Relaxed structures: P63/mmc K3Sb(10-11) on C2/m Ga2O3(100)

1 cell of K3Sb(10-11) on 4 of Ga2O3(100), with [1-210] along [010]; the film is strained by +0.8% and −2.4% in the plane and +0.7% along its normal. The learned potential PET-MAD placed the film on the substrate, for up to three pairs of terminations. DFT then relaxed up to 6 Å on each side of the interface, with the rest of the substrate held and the rest of the film rigid, and the same atoms of each slab alone.

The interface (64 Ga, 30 K, 96 O and 10 Sb atoms), relaxed in r2SCAN+rVV10:
200
Lattice="-6.0793 0 0 -3.0397 -11.6139 0 0 0 60.48" pbc="T T F"
O -7.601 -10.395 7.215
O -4.562 -10.395 7.215
O -7.599 -7.092 7.233
O -4.56 -7.092 7.233
O -4.562 -4.588 7.215
O -1.522 -4.588 7.215
O -4.56 -1.285 7.233
O -1.52 -1.285 7.233
Ga -6.081 -5.837 7.492
Ga -3.042 -5.837 7.492
Ga -6.081 -0.03 7.492
Ga -3.042 -0.03 7.492
Ga -7.6 -8.748 8.092
Ga -4.56 -8.748 8.092
Ga -4.56 -2.941 8.092
Ga -1.52 -2.941 8.092
O -6.08 -8.76 9.154
O -3.04 -8.76 9.154
O -6.08 -2.953 9.154
O -3.04 -2.953 9.154
O -6.079 -5.814 9.382
O -3.04 -5.814 9.382
O -6.079 -0.007 9.382
O -3.04 -0.007 9.382
Ga -7.599 -5.845 10.397
Ga -4.559 -5.845 10.397
Ga -4.559 -0.038 10.397
Ga -1.52 -0.038 10.397
Ga -6.081 -8.656 11.103
Ga -3.042 -8.656 11.103
Ga -6.081 -2.849 11.103
Ga -3.042 -2.849 11.103
O -7.601 -7.461 11.238
O -4.561 -7.461 11.238
O -4.561 -1.654 11.238
O -1.522 -1.654 11.238
O -7.6 -10.041 11.307
O -4.561 -10.041 11.307
O -4.561 -4.234 11.307
O -1.521 -4.234 11.307
O -6.079 -8.865 13.126
O -3.04 -8.865 13.126
O -6.079 -3.058 13.126
O -3.04 -3.058 13.126
O -6.079 -11.473 13.214
O -3.04 -11.473 13.214
O -6.079 -5.666 13.214
O -3.04 -5.666 13.214
Ga -7.599 -10.261 13.294
Ga -4.559 -10.261 13.294
Ga -4.559 -4.454 13.294
Ga -1.52 -4.454 13.294
Ga -6.079 -7.273 14.102
Ga -3.04 -7.273 14.102
Ga -6.079 -1.466 14.102
Ga -3.04 -1.466 14.102
O -7.599 -7.315 15.141
O -4.559 -7.315 15.141
O -4.559 -1.508 15.141
O -1.52 -1.508 15.141
O -7.599 -10.129 15.225
O -4.559 -10.129 15.225
O -4.559 -4.322 15.225
O -1.52 -4.322 15.225
Ga -6.079 -10.171 16.263
Ga -3.04 -10.171 16.263
Ga -6.079 -4.365 16.263
Ga -3.04 -4.365 16.263
Ga -7.599 -7.183 17.071
Ga -4.559 -7.183 17.071
Ga -4.559 -1.377 17.071
Ga -1.52 -1.377 17.071
O -6.079 -8.579 17.239
O -3.04 -8.579 17.239
O -6.079 -5.971 17.151
O -3.04 -5.971 17.151
O -6.079 -2.772 17.239
O -3.04 -2.772 17.239
O -6.079 -0.164 17.151
O -3.04 -0.164 17.151
O -7.599 -7.408 19.068
O -4.559 -7.408 19.068
O -4.559 -1.601 19.068
O -1.52 -1.601 19.068
O -7.599 -10.015 19.156
O -4.559 -10.015 19.156
Ga -6.079 -8.803 19.236
Ga -3.04 -8.803 19.236
O -4.559 -4.208 19.156
O -1.52 -4.208 19.156
Ga -6.079 -2.996 19.236
Ga -3.04 -2.996 19.236
Ga -7.599 -5.815 20.043
Ga -4.559 -5.815 20.043
Ga -4.559 -0.008 20.043
Ga -1.52 -0.008 20.043
O -6.079 -5.858 21.082
O -3.04 -5.858 21.082
O -6.079 -0.051 21.082
O -3.04 -0.051 21.082
O -6.079 -8.671 21.166
O -3.04 -8.671 21.166
O -6.079 -2.864 21.166
O -3.04 -2.864 21.166
Ga -7.599 -8.714 22.205
Ga -4.559 -8.714 22.205
Ga -4.559 -2.907 22.205
Ga -1.52 -2.907 22.205
Ga -6.079 -11.533 23.012
Ga -3.04 -11.533 23.012
Ga -6.079 -5.726 23.012
Ga -3.04 -5.726 23.012
O -7.599 -10.321 23.092
O -4.559 -10.321 23.092
O -4.559 -4.514 23.092
O -1.52 -4.514 23.092
O -7.599 -7.122 23.18
O -4.559 -7.122 23.18
O -4.559 -1.315 23.18
O -1.52 -1.315 23.18
O -6.072 -5.939 25.021
O -3.047 -5.939 25.021
O -6.072 -0.15 24.995
O -3.047 -0.15 24.995
O -6.085 -8.532 25.062
O -3.034 -8.532 25.062
O -6.069 -2.749 25.115
O -3.051 -2.749 25.115
Ga -7.599 -7.313 25.173
Ga -4.56 -7.326 25.173
Ga -1.521 -1.57 25.17
Ga -4.56 -1.549 25.183
Ga -6.102 -10.149 25.892
Ga -3.017 -10.149 25.892
Ga -6.027 -4.353 26.03
Ga -3.094 -4.353 26.029
O -4.56 -10.183 26.887
O -7.599 -10.183 26.967
O -1.521 -4.35 26.976
O -7.599 -7.252 27.107
O -4.56 -7.263 27.121
O -4.56 -4.388 27.109
O -4.56 -1.392 27.14
O -1.521 -1.394 27.104
Ga -6.081 -7.207 28.147
Ga -3.039 -7.207 28.146
Ga -6.096 -1.468 28.151
Ga -3.025 -1.469 28.152
Ga -4.56 -10.099 28.727
Ga -7.599 -10.145 28.875
Ga -1.521 -4.296 28.855
O -6.054 -11.432 29.131
O -3.066 -11.431 29.13
O -6.072 -8.867 29.07
O -3.047 -8.868 29.07
O -6.171 -5.654 29.146
O -2.95 -5.654 29.146
O -6.13 -3.013 29.178
O -2.991 -3.013 29.18
Ga -4.561 -4.453 29.467
K -4.566 -1.495 31.008
K -7.605 -7.035 31.19
K -4.569 -11.181 31.602
Sb -4.567 -4.688 32.218
Sb -7.608 -10.196 33.108
K -4.567 -7.909 33.577
K -1.528 -3.895 33.606
K -4.569 -1.661 34.758
K -4.57 -10.934 35.453
K -7.609 -8.7 36.159
K -4.569 -4.832 36.161
Sb -1.53 -2.52 36.947
Sb -4.569 -7.955 37.734
K -1.53 -5.643 38.52
K -4.569 -1.775 38.522
K -4.569 -11.077 39.308
K -7.609 -8.775 40.098
K -4.569 -6.463 40.884
K -1.53 -2.595 40.885
Sb -4.569 -0.284 41.671
Sb -1.53 -5.718 42.459
K -4.569 -11.152 43.246
K -4.569 -3.406 43.245
K -7.609 -8.841 44.032
K -4.569 -6.538 44.823
K -1.53 -4.227 45.609
K -4.569 -0.358 45.61
Sb -4.569 -9.661 46.396
Sb -4.569 -3.481 47.183
K -7.609 -8.915 47.971
K -1.53 -1.17 47.969
K -4.574 -6.565 48.866
K -1.529 -4.301 49.435
K -4.57 -9.813 50.145
K -4.572 -2.25 50.459
Sb -7.612 -7.401 51.239
Sb -1.531 -1.181 51.732
K -7.609 -11.038 52.786
K -4.571 -7.565 52.955
K -1.542 -4.209 53.209

The strained slab of P63/mmc K3Sb(10-11) alone (30 K and 10 Sb atoms), relaxed in r2SCAN+rVV10:
40
Lattice="-6.0793 0 0 -3.0397 -11.6139 0 0 0 35.84" pbc="T T F"
K -4.586 -1.755 6.776
K -4.576 -10.012 7.03
K -7.618 -6.54 7.201
Sb -4.577 -4.783 8.254
Sb -7.617 -10.178 8.748
K -1.538 -3.712 9.525
K -4.577 -7.764 9.842
K -4.573 -1.662 10.551
K -4.579 -11.013 11.118
K -7.615 -8.662 12.014
K -4.575 -4.793 12.016
Sb -1.535 -2.482 12.802
Sb -4.575 -7.916 13.589
K -1.535 -5.605 14.375
K -4.575 -1.736 14.377
K -4.575 -11.039 15.163
K -7.615 -8.736 15.953
K -4.575 -6.425 16.739
K -1.535 -2.557 16.74
Sb -4.575 -0.245 17.526
Sb -1.535 -5.679 18.314
K -4.575 -11.114 19.101
K -4.575 -3.368 19.1
K -7.615 -8.802 19.887
K -4.575 -6.5 20.678
K -1.535 -4.188 21.464
K -4.575 -0.32 21.465
Sb -4.575 -9.623 22.251
Sb -4.575 -3.443 23.038
K -7.615 -8.877 23.826
K -1.535 -1.131 23.825
K -4.58 -6.527 24.721
K -1.534 -4.263 25.29
K -4.576 -9.774 26
K -4.578 -2.212 26.314
Sb -7.618 -7.362 27.094
Sb -1.537 -1.143 27.587
K -7.615 -10.999 28.641
K -4.576 -7.526 28.81
K -1.548 -4.171 29.064
